Relaxed surfaces of SbGeSe3 (R-3)

Miller indices refer to the conventional cell with roughly a = 6.7 Å, c = 19.6 Å. A slab's termination, or an adsorbate's site, needn't be the most stable one. Unless it was free, the lattice is the bulk crystal's, which may come from another functional.

A (0001) slab (4 Ge, 4 Sb and 12 Se atoms), relaxed in r2SCAN+rVV10:
20
Lattice="6.7746 0 0 -3.3873 5.867 0 0 0 24.738" pbc="T T F"
Se 2.27 0.007 7.126
Se 5.633 1.963 7.126
Se 2.258 3.897 7.126
Ge 0 0 7.809
Sb 3.387 1.956 8.969
Sb 0 3.911 8.983
Ge 0 0 10.184
Se 1.132 1.977 10.843
Se -2.241 3.898 10.843
Se 1.109 5.859 10.843
Se 2.241 0.014 13.895
Se 5.642 1.934 13.895
Se 2.278 3.919 13.895
Ge 0 3.911 14.554
Sb 0 0 15.756
Sb 3.387 1.956 15.769
Ge 0 3.911 16.929
Se 4.516 0.014 17.612
Se 1.141 1.949 17.612
Se 4.504 3.904 17.612
